Relaxed structures from a DFT study of O2 adsorbed on fluorinated rutile TiO2(110), with 5.2 terminal F and 5.2 bridging F per nm²

They can include metastable forms and reference structures, such as a clean host or a free molecule. Learned potentials proposed many of the starting structures, and made any amorphous part.

A slab (F12H12O74Ti36, net moment 2 μB), relaxed in r2SCAN+rVV10 with the first 54 atoms held:
134
Lattice="10.9719 0 0 3.3121 10.4601 0 0 0 28" pbc="T T F"
H 0.694 0.504 5
H 3.074 2.247 5
H 5.455 3.991 5
H 7.835 5.734 5
H 10.216 7.477 5
H 12.597 9.221 5
H 6.2 1.511 5.433
O 2.484 1.582 5.391
O 4.865 3.325 5.391
H 8.581 3.255 5.433
H 10.962 4.998 5.433
O 7.245 5.068 5.391
H 2.371 6.741 5.433
O 9.626 6.812 5.391
H 4.751 8.485 5.433
O 12.007 8.555 5.391
H 7.132 10.228 5.433
O 3.415 10.299 5.391
O 6.676 0.872 6.001
O 9.057 2.615 6.001
O 11.438 4.358 6.001
O 2.846 6.102 6.001
O 5.227 7.845 6.001
O 7.608 9.588 6.001
Ti 0 0 7.27
Ti 5.486 0 7.27
O 9.032 0.152 7.27
O 4.321 1.591 7.27
Ti 2.381 1.743 7.27
Ti 7.867 1.743 7.27
O 11.413 1.895 7.27
O 6.701 3.335 7.27
Ti 4.761 3.487 7.27
Ti 10.247 3.487 7.27
O 2.821 3.639 7.27
O 9.082 5.078 7.27
Ti 1.656 5.23 7.27
Ti 7.142 5.23 7.27
O 5.202 5.382 7.27
O 11.463 6.821 7.27
Ti 4.037 6.973 7.27
Ti 9.523 6.973 7.27
O 7.583 7.125 7.27
O 2.871 8.565 7.27
Ti 6.417 8.717 7.27
Ti 11.903 8.717 7.27
O 9.963 8.869 7.27
O 5.252 10.308 7.27
O 6.676 0.872 8.538
O 9.057 2.615 8.538
O 11.438 4.358 8.538
O 2.846 6.102 8.538
O 5.227 7.845 8.538
O 7.608 9.588 8.538
O 2.404 1.735 9.279
O 4.783 3.477 9.28
O 7.165 5.221 9.279
O 9.544 6.964 9.28
O 11.926 8.708 9.279
O 3.333 10.45 9.28
O 8.619 0.725 10.533
Ti 6.68 0.851 10.498
O 4.76 1 10.543
O 10.999 2.468 10.529
Ti 9.06 2.598 10.499
O 7.141 2.743 10.543
O 2.408 4.211 10.532
Ti 11.439 4.342 10.498
O 9.521 4.487 10.542
O 4.789 5.954 10.53
Ti 2.851 6.083 10.498
O 11.902 6.23 10.542
O 7.169 7.698 10.53
Ti 5.23 7.827 10.498
O 3.311 7.973 10.543
O 9.55 9.441 10.53
Ti 7.609 9.573 10.498
O 5.691 9.717 10.541
Ti 1.166 0.836 10.581
Ti 3.548 2.578 10.562
Ti 5.93 4.318 10.581
Ti 8.309 6.066 10.562
Ti 10.69 7.806 10.583
Ti 13.071 9.55 10.561
O 2.391 1.738 11.818
O 4.775 3.48 11.819
O 7.155 5.223 11.818
O 9.535 6.967 11.82
O 11.916 8.709 11.818
O 3.324 10.455 11.819
O 6.691 0.858 12.52
O 9.074 2.605 12.522
O 11.45 4.343 12.522
O 2.862 6.089 12.52
O 5.241 7.832 12.52
O 7.623 9.576 12.52
Ti 5.452 0.052 13.714
Ti 7.83 1.799 13.708
Ti 10.213 3.54 13.719
Ti 12.593 5.284 13.709
Ti 4.001 7.028 13.713
Ti 6.382 8.771 13.71
O 9.026 0.167 13.797
O 4.355 1.554 13.772
O 11.408 1.912 13.801
O 6.738 3.299 13.772
O 2.818 3.655 13.799
O 9.117 5.041 13.782
O 5.196 5.398 13.799
O 11.495 6.783 13.773
O 7.578 7.142 13.798
O 2.907 8.528 13.771
O 9.958 8.886 13.8
O 5.287 10.271 13.772
Ti 10.944 0.044 13.9
Ti 2.355 1.786 13.9
Ti 4.734 3.529 13.901
Ti 7.113 5.276 13.897
Ti 9.496 7.014 13.904
Ti 11.875 8.761 13.898
F 6.688 0.867 15.018
F 9.068 2.598 15.018
F 11.457 4.35 15.019
F 2.856 6.095 15.018
F 5.239 7.838 15.018
F 7.619 9.58 15.018
F 11.947 8.668 15.65
F 2.421 1.699 15.652
F 4.807 3.437 15.652
F 7.172 5.193 15.65
F 9.559 6.941 15.656
F 3.351 10.416 15.652
O 9.561 4.382 17.306
O 8.694 3.728 17.831

A slab (F12H12O74Ti36, net moment 2 μB), relaxed in r2SCAN+rVV10 with the first 54 atoms held:
134
Lattice="10.9719 0 0 3.3121 10.4601 0 0 0 28" pbc="T T F"
H 0.694 0.504 5
H 3.074 2.247 5
H 5.455 3.991 5
H 7.835 5.734 5
H 10.216 7.477 5
H 12.597 9.221 5
H 6.2 1.511 5.433
O 2.484 1.582 5.391
O 4.865 3.325 5.391
H 8.581 3.255 5.433
H 10.962 4.998 5.433
O 7.245 5.068 5.391
H 2.371 6.741 5.433
O 9.626 6.812 5.391
H 4.751 8.485 5.433
O 12.007 8.555 5.391
H 7.132 10.228 5.433
O 3.415 10.299 5.391
O 6.676 0.872 6.001
O 9.057 2.615 6.001
O 11.438 4.358 6.001
O 2.846 6.102 6.001
O 5.227 7.845 6.001
O 7.608 9.588 6.001
Ti 0 0 7.27
Ti 5.486 0 7.27
O 9.032 0.152 7.27
O 4.321 1.591 7.27
Ti 2.381 1.743 7.27
Ti 7.867 1.743 7.27
O 11.413 1.895 7.27
O 6.701 3.335 7.27
Ti 4.761 3.487 7.27
Ti 10.247 3.487 7.27
O 2.821 3.639 7.27
O 9.082 5.078 7.27
Ti 1.656 5.23 7.27
Ti 7.142 5.23 7.27
O 5.202 5.382 7.27
O 11.463 6.821 7.27
Ti 4.037 6.973 7.27
Ti 9.523 6.973 7.27
O 7.583 7.125 7.27
O 2.871 8.565 7.27
Ti 6.417 8.717 7.27
Ti 11.903 8.717 7.27
O 9.963 8.869 7.27
O 5.252 10.308 7.27
O 6.676 0.872 8.538
O 9.057 2.615 8.538
O 11.438 4.358 8.538
O 2.846 6.102 8.538
O 5.227 7.845 8.538
O 7.608 9.588 8.538
O 2.406 1.734 9.279
O 4.786 3.478 9.28
O 7.167 5.221 9.28
O 9.548 6.964 9.28
O 11.928 8.707 9.28
O 3.337 10.451 9.28
O 8.619 0.723 10.528
Ti 6.678 0.854 10.498
O 4.76 0.998 10.545
O 11 2.466 10.529
Ti 9.059 2.595 10.499
O 7.141 2.742 10.544
O 2.409 4.21 10.529
Ti 11.442 4.336 10.498
O 9.522 4.485 10.544
O 4.789 5.953 10.529
Ti 2.847 6.083 10.498
O 11.902 6.228 10.544
O 7.17 7.696 10.529
Ti 5.229 7.826 10.499
O 3.311 7.972 10.545
O 9.55 9.44 10.53
Ti 7.611 9.566 10.499
O 5.692 9.715 10.543
Ti 1.158 0.824 10.573
Ti 3.538 2.568 10.572
Ti 5.917 4.313 10.575
Ti 8.3 6.053 10.572
Ti 10.681 7.798 10.573
Ti 13.06 9.543 10.572
O 2.393 1.738 11.82
O 4.774 3.483 11.821
O 7.155 5.226 11.822
O 9.536 6.968 11.822
O 11.915 8.713 11.82
O 3.325 10.455 11.821
O 6.696 0.857 12.52
O 9.074 2.599 12.521
O 11.456 4.343 12.521
O 2.864 6.086 12.52
O 5.247 7.831 12.522
O 7.623 9.571 12.522
Ti 5.451 0.056 13.707
Ti 7.832 1.799 13.714
Ti 10.212 3.542 13.711
Ti 12.593 5.286 13.713
Ti 4.002 7.028 13.71
Ti 6.382 8.772 13.719
O 9.029 0.168 13.807
O 4.357 1.555 13.767
O 11.409 1.911 13.807
O 6.737 3.296 13.769
O 2.818 3.654 13.807
O 9.117 5.039 13.766
O 5.2 5.398 13.808
O 11.501 6.784 13.766
O 7.58 7.141 13.816
O 2.906 8.527 13.769
O 9.959 8.884 13.807
O 5.288 10.27 13.772
Ti 10.946 0.044 13.903
Ti 2.355 1.788 13.902
Ti 4.735 3.531 13.903
Ti 7.117 5.273 13.904
Ti 9.497 7.018 13.899
Ti 11.878 8.761 13.903
F 6.686 0.865 15.018
F 9.068 2.61 15.02
F 11.448 4.353 15.019
F 2.857 6.096 15.018
F 5.231 7.84 15.019
F 7.619 9.592 15.019
F 9.588 6.907 15.649
F 2.431 1.688 15.653
F 4.81 3.431 15.654
F 7.195 5.164 15.654
F 11.949 8.663 15.654
F 3.36 10.405 15.654
O 7.19 7.753 17.271
O 8.072 8.392 17.788

A slab (F12H12O74Ti36, net moment 2 μB), relaxed in r2SCAN+rVV10 with the first 54 atoms held:
134
Lattice="10.9719 0 0 3.3121 10.4601 0 0 0 28" pbc="T T F"
H 0.694 0.504 5
H 3.074 2.247 5
H 5.455 3.991 5
H 7.835 5.734 5
H 10.216 7.477 5
H 12.597 9.221 5
H 6.2 1.511 5.433
O 2.484 1.582 5.391
O 4.865 3.325 5.391
H 8.581 3.255 5.433
H 10.962 4.998 5.433
O 7.245 5.068 5.391
H 2.371 6.741 5.433
O 9.626 6.812 5.391
H 4.751 8.485 5.433
O 12.007 8.555 5.391
H 7.132 10.228 5.433
O 3.415 10.299 5.391
O 6.676 0.872 6.001
O 9.057 2.615 6.001
O 11.438 4.358 6.001
O 2.846 6.102 6.001
O 5.227 7.845 6.001
O 7.608 9.588 6.001
Ti 0 0 7.27
Ti 5.486 0 7.27
O 9.032 0.152 7.27
O 4.321 1.591 7.27
Ti 2.381 1.743 7.27
Ti 7.867 1.743 7.27
O 11.413 1.895 7.27
O 6.701 3.335 7.27
Ti 4.761 3.487 7.27
Ti 10.247 3.487 7.27
O 2.821 3.639 7.27
O 9.082 5.078 7.27
Ti 1.656 5.23 7.27
Ti 7.142 5.23 7.27
O 5.202 5.382 7.27
O 11.463 6.821 7.27
Ti 4.037 6.973 7.27
Ti 9.523 6.973 7.27
O 7.583 7.125 7.27
O 2.871 8.565 7.27
Ti 6.417 8.717 7.27
Ti 11.903 8.717 7.27
O 9.963 8.869 7.27
O 5.252 10.308 7.27
O 6.676 0.872 8.538
O 9.057 2.615 8.538
O 11.438 4.358 8.538
O 2.846 6.102 8.538
O 5.227 7.845 8.538
O 7.608 9.588 8.538
O 2.406 1.734 9.28
O 4.786 3.477 9.28
O 7.167 5.221 9.279
O 9.547 6.964 9.28
O 11.929 8.707 9.279
O 3.337 10.451 9.28
O 8.619 0.723 10.53
Ti 6.677 0.853 10.497
O 4.76 0.998 10.544
O 11 2.466 10.528
Ti 9.06 2.594 10.499
O 7.141 2.741 10.545
O 2.408 4.21 10.53
Ti 11.44 4.337 10.498
O 9.522 4.484 10.544
O 4.789 5.953 10.528
Ti 2.848 6.082 10.498
O 11.902 6.228 10.545
O 7.17 7.696 10.53
Ti 5.229 7.825 10.498
O 3.311 7.972 10.544
O 9.55 9.44 10.528
Ti 7.611 9.567 10.498
O 5.692 9.714 10.544
Ti 1.159 0.824 10.577
Ti 3.538 2.568 10.57
Ti 5.919 4.311 10.576
Ti 8.3 6.054 10.569
Ti 10.68 7.798 10.577
Ti 13.061 9.542 10.568
O 2.392 1.739 11.821
O 4.773 3.483 11.821
O 7.155 5.225 11.82
O 9.535 6.969 11.821
O 11.915 8.713 11.82
O 3.325 10.456 11.822
O 6.693 0.855 12.52
O 9.078 2.6 12.522
O 11.453 4.34 12.522
O 2.865 6.087 12.52
O 5.244 7.829 12.521
O 7.626 9.573 12.521
Ti 5.45 0.055 13.713
Ti 7.83 1.798 13.708
Ti 10.212 3.542 13.718
Ti 12.593 5.286 13.71
Ti 4.002 7.027 13.712
Ti 6.382 8.772 13.71
O 9.029 0.168 13.808
O 4.358 1.554 13.767
O 11.408 1.911 13.818
O 6.736 3.297 13.766
O 2.816 3.653 13.809
O 9.118 5.04 13.771
O 5.198 5.398 13.808
O 11.498 6.784 13.766
O 7.579 7.141 13.807
O 2.906 8.525 13.767
O 9.959 8.884 13.808
O 5.288 10.27 13.765
Ti 10.946 0.042 13.901
Ti 2.354 1.787 13.905
Ti 4.736 3.529 13.903
Ti 7.116 5.274 13.902
Ti 9.497 7.017 13.903
Ti 11.878 8.759 13.902
F 6.688 0.868 15.018
F 9.058 2.612 15.019
F 11.449 4.362 15.018
F 2.856 6.096 15.018
F 5.238 7.841 15.018
F 7.616 9.583 15.019
F 2.447 1.676 15.653
F 4.812 3.431 15.653
F 7.191 5.172 15.652
F 9.574 6.917 15.654
F 11.953 8.657 15.652
F 3.369 10.387 15.652
O 10.955 2.466 17.278
O 10.075 1.831 17.802

A slab (F12H12O74Ti36, net moment 2 μB), relaxed in r2SCAN+rVV10 with the first 54 atoms held:
134
Lattice="10.9719 0 0 3.3121 10.4601 0 0 0 28" pbc="T T F"
H 0.694 0.504 5
H 3.074 2.247 5
H 5.455 3.991 5
H 7.835 5.734 5
H 10.216 7.477 5
H 12.597 9.221 5
H 6.2 1.511 5.433
O 2.484 1.582 5.391
O 4.865 3.325 5.391
H 8.581 3.255 5.433
H 10.962 4.998 5.433
O 7.245 5.068 5.391
H 2.371 6.741 5.433
O 9.626 6.812 5.391
H 4.751 8.485 5.433
O 12.007 8.555 5.391
H 7.132 10.228 5.433
O 3.415 10.299 5.391
O 6.676 0.872 6.001
O 9.057 2.615 6.001
O 11.438 4.358 6.001
O 2.846 6.102 6.001
O 5.227 7.845 6.001
O 7.608 9.588 6.001
Ti 0 0 7.27
Ti 5.486 0 7.27
O 9.032 0.152 7.27
O 4.321 1.591 7.27
Ti 2.381 1.743 7.27
Ti 7.867 1.743 7.27
O 11.413 1.895 7.27
O 6.701 3.335 7.27
Ti 4.761 3.487 7.27
Ti 10.247 3.487 7.27
O 2.821 3.639 7.27
O 9.082 5.078 7.27
Ti 1.656 5.23 7.27
Ti 7.142 5.23 7.27
O 5.202 5.382 7.27
O 11.463 6.821 7.27
Ti 4.037 6.973 7.27
Ti 9.523 6.973 7.27
O 7.583 7.125 7.27
O 2.871 8.565 7.27
Ti 6.417 8.717 7.27
Ti 11.903 8.717 7.27
O 9.963 8.869 7.27
O 5.252 10.308 7.27
O 6.676 0.872 8.538
O 9.057 2.615 8.538
O 11.438 4.358 8.538
O 2.846 6.102 8.538
O 5.227 7.845 8.538
O 7.608 9.588 8.538
O 2.405 1.734 9.28
O 4.786 3.477 9.28
O 7.167 5.221 9.28
O 9.548 6.964 9.279
O 11.928 8.708 9.28
O 3.337 10.451 9.28
O 8.619 0.723 10.53
Ti 6.679 0.852 10.498
O 4.76 0.998 10.544
O 11 2.466 10.529
Ti 9.06 2.596 10.5
O 7.141 2.741 10.545
O 2.408 4.209 10.53
Ti 11.44 4.338 10.499
O 9.522 4.485 10.543
O 4.789 5.953 10.529
Ti 2.849 6.082 10.498
O 11.902 6.228 10.545
O 7.17 7.696 10.529
Ti 5.229 7.825 10.499
O 3.311 7.972 10.544
O 9.55 9.44 10.529
Ti 7.61 9.569 10.499
O 5.692 9.715 10.544
Ti 1.158 0.825 10.572
Ti 3.539 2.569 10.573
Ti 5.919 4.312 10.573
Ti 8.3 6.055 10.573
Ti 10.68 7.798 10.573
Ti 13.061 9.542 10.573
O 2.393 1.738 11.822
O 4.773 3.483 11.82
O 7.155 5.225 11.821
O 9.535 6.968 11.821
O 11.916 8.713 11.82
O 3.325 10.456 11.821
O 6.694 0.856 12.52
O 9.077 2.601 12.522
O 11.453 4.341 12.522
O 2.865 6.087 12.52
O 5.245 7.83 12.521
O 7.625 9.573 12.521
Ti 5.451 0.056 13.713
Ti 7.832 1.799 13.71
Ti 10.212 3.543 13.72
Ti 12.593 5.285 13.709
Ti 4.001 7.029 13.713
Ti 6.383 8.772 13.712
O 9.03 0.168 13.807
O 4.358 1.554 13.767
O 11.409 1.911 13.816
O 6.736 3.297 13.768
O 2.817 3.654 13.807
O 9.118 5.04 13.771
O 5.199 5.398 13.807
O 11.499 6.785 13.768
O 7.579 7.141 13.806
O 2.906 8.526 13.767
O 9.96 8.884 13.807
O 5.288 10.27 13.767
Ti 10.946 0.044 13.901
Ti 2.355 1.786 13.901
Ti 4.735 3.531 13.902
Ti 7.115 5.274 13.902
Ti 9.497 7.018 13.902
Ti 11.877 8.761 13.902
F 6.688 0.867 15.018
F 9.061 2.611 15.019
F 11.449 4.361 15.019
F 2.857 6.096 15.018
F 5.238 7.84 15.019
F 7.618 9.584 15.019
F 2.444 1.68 15.652
F 4.81 3.432 15.653
F 7.19 5.175 15.653
F 9.572 6.919 15.653
F 11.952 8.663 15.653
F 3.365 10.389 15.652
O 11.002 2.467 17.259
O 0.561 1.742 18.061

A slab (F12H12O74Ti36, net moment 2 μB), relaxed in r2SCAN+rVV10 with the first 54 atoms held:
134
Lattice="10.9719 0 0 3.3121 10.4601 0 0 0 28" pbc="T T F"
H 0.69 0.5 5
H 3.07 2.25 5
H 5.46 3.99 5
H 7.84 5.73 5
H 10.22 7.48 5
H 12.6 9.22 5
H 6.2 1.51 5.43
O 2.48 1.58 5.39
O 4.86 3.32 5.39
H 8.58 3.26 5.43
H 10.96 5 5.43
O 7.24 5.07 5.39
H 2.37 6.74 5.43
O 9.63 6.81 5.39
H 4.75 8.48 5.43
O 12.01 8.56 5.39
H 7.13 10.23 5.43
O 3.42 10.3 5.39
O 6.68 0.87 6
O 9.06 2.62 6
O 11.44 4.36 6
O 2.85 6.1 6
O 5.23 7.84 6
O 7.61 9.59 6
Ti 0 0 7.27
Ti 5.49 0 7.27
O 9.03 0.15 7.27
O 4.32 1.59 7.27
Ti 2.38 1.74 7.27
Ti 7.87 1.74 7.27
O 11.41 1.9 7.27
O 6.7 3.34 7.27
Ti 4.76 3.49 7.27
Ti 10.25 3.49 7.27
O 2.82 3.64 7.27
O 9.08 5.08 7.27
Ti 1.66 5.23 7.27
Ti 7.14 5.23 7.27
O 5.2 5.38 7.27
O 11.46 6.82 7.27
Ti 4.04 6.97 7.27
Ti 9.52 6.97 7.27
O 7.58 7.12 7.27
O 2.87 8.56 7.27
Ti 6.42 8.72 7.27
Ti 11.9 8.72 7.27
O 9.96 8.87 7.27
O 5.25 10.31 7.27
O 6.68 0.87 8.54
O 9.06 2.62 8.54
O 11.44 4.36 8.54
O 2.85 6.1 8.54
O 5.23 7.84 8.54
O 7.61 9.59 8.54
O 2.405 1.735 9.279
O 4.785 3.478 9.28
O 7.166 5.222 9.281
O 9.547 6.966 9.28
O 11.927 8.71 9.279
O 3.337 10.453 9.277
O 8.62 0.724 10.53
Ti 6.679 0.853 10.502
O 4.761 0.999 10.545
O 11 2.467 10.53
Ti 9.06 2.597 10.498
O 7.141 2.741 10.545
O 2.409 4.21 10.532
Ti 11.44 4.341 10.498
O 9.522 4.486 10.546
O 4.79 5.952 10.531
Ti 2.85 6.084 10.5
O 11.903 6.229 10.546
O 7.171 7.697 10.532
Ti 5.23 7.825 10.499
O 3.312 7.972 10.544
O 9.551 9.44 10.531
Ti 7.61 9.571 10.5
O 5.692 9.715 10.545
Ti 1.159 0.825 10.573
Ti 3.539 2.569 10.573
Ti 5.919 4.311 10.574
Ti 8.299 6.054 10.573
Ti 10.68 7.798 10.572
Ti 13.061 9.541 10.573
O 2.396 1.736 11.82
O 4.777 3.479 11.822
O 7.157 5.222 11.822
O 9.538 6.967 11.821
O 11.92 8.709 11.82
O 3.328 10.452 11.82
O 6.698 0.852 12.523
O 9.078 2.596 12.522
O 11.459 4.338 12.522
O 2.871 6.083 12.523
O 5.247 7.823 12.523
O 7.631 9.57 12.521
Ti 7.935 1.66 13.713
Ti 10.316 3.403 13.714
Ti 1.724 5.146 13.711
Ti 4.104 6.89 13.721
Ti 6.485 8.633 13.709
Ti 8.866 10.376 13.717
O 9.033 0.163 13.779
O 4.36 1.548 13.797
O 11.413 1.906 13.779
O 6.741 3.292 13.797
O 2.823 3.651 13.781
O 9.123 5.036 13.796
O 5.203 5.394 13.79
O 11.502 6.779 13.796
O 7.582 7.136 13.78
O 2.911 8.522 13.799
O 9.964 8.881 13.78
O 5.292 10.266 13.794
Ti 2.441 1.671 13.902
Ti 4.821 3.414 13.905
Ti 7.202 5.157 13.902
Ti 9.582 6.901 13.902
Ti 11.963 8.645 13.902
Ti 3.372 10.388 13.902
F 6.697 0.855 15.021
F 9.078 2.598 15.02
F 11.459 4.341 15.02
F 2.859 6.085 15.02
F 5.248 7.838 15.019
F 7.628 9.57 15.02
F 10.972 0.015 15.654
F 2.377 1.758 15.653
F 4.763 3.49 15.657
F 7.153 5.238 15.656
F 9.52 6.99 15.654
F 11.901 8.732 15.654
O 4.761 6.057 17.306
O 5.632 6.709 17.823
